Relaxed structures from a DFT study of the reaction CH3OH* → CH2OH* + H* on Mo(110) precovered with 10.7 F per nm²

They can include metastable forms and reference structures, such as a clean host or a free molecule. Learned potentials proposed many of the starting structures, and made any amorphous part.

A slab (F12Mo64), relaxed in rev-vdW-DF2 with the first 32 atoms held:
76
Lattice="10.9074 0 0 -3.6358 10.2836 0 0 0 25" pbc="T T F"
Mo 0 0 6
Mo 2.727 0 6
Mo 5.454 0 6
Mo 8.181 0 6
Mo -0.909 2.571 6
Mo 1.818 2.571 6
Mo 4.545 2.571 6
Mo 7.272 2.571 6
Mo -1.818 5.142 6
Mo 0.909 5.142 6
Mo 3.636 5.142 6
Mo 6.363 5.142 6
Mo -2.727 7.713 6
Mo 0 7.713 6
Mo 2.727 7.713 6
Mo 5.454 7.713 6
Mo 0.909 1.285 8.226
Mo 3.636 1.285 8.226
Mo 6.363 1.285 8.226
Mo 9.089 1.285 8.226
Mo 0 3.856 8.226
Mo 2.727 3.856 8.226
Mo 5.454 3.856 8.226
Mo 8.181 3.856 8.226
Mo -0.909 6.427 8.226
Mo 1.818 6.427 8.226
Mo 4.545 6.427 8.226
Mo 7.272 6.427 8.226
Mo -1.818 8.998 8.226
Mo 0.909 8.998 8.226
Mo 3.636 8.998 8.226
Mo 6.363 8.998 8.226
Mo -0.883 2.546 10.421
Mo 4.561 2.552 10.439
Mo 3.639 5.133 10.433
Mo -2.716 7.698 10.417
Mo 2.725 7.693 10.432
Mo 5.467 0.001 10.465
Mo 1.8 2.567 10.452
Mo 7.259 2.576 10.476
Mo 6.37 5.137 10.515
Mo 9.089 5.122 10.457
Mo 0.901 5.154 10.481
Mo 0.002 7.708 10.522
Mo 5.474 7.7 10.479
Mo -3.613 10.269 10.49
Mo -0.9 10.278 10.489
Mo 4.543 10.278 10.49
Mo 2.857 3.836 12.521
Mo 3.603 1.246 12.587
Mo 9.028 1.316 12.62
Mo 8.412 3.772 12.625
Mo -0.903 6.483 12.607
Mo 4.456 6.468 12.636
Mo 6.59 8.824 12.649
Mo 1.073 8.996 12.615
Mo 3.68 9.02 12.609
Mo 1.017 1.394 12.696
Mo 6.415 1.357 12.707
Mo -0.035 3.828 12.685
Mo 5.345 3.817 12.715
Mo 2.004 6.438 12.721
Mo 7.35 6.371 12.668
Mo -1.875 8.931 12.726
F 10.304 0.363 14.009
F 0.363 5.483 14.023
F 2.125 0.283 14.132
F 7.611 0.343 14.125
F 4.821 0.398 14.092
F 5.695 5.532 14.053
F 4.945 8.152 14.078
F 8.127 5.109 14.23
F 0.755 2.787 14.3
F 6.158 2.768 14.294
F -1.138 7.783 14.281
F 1.659 7.801 14.294
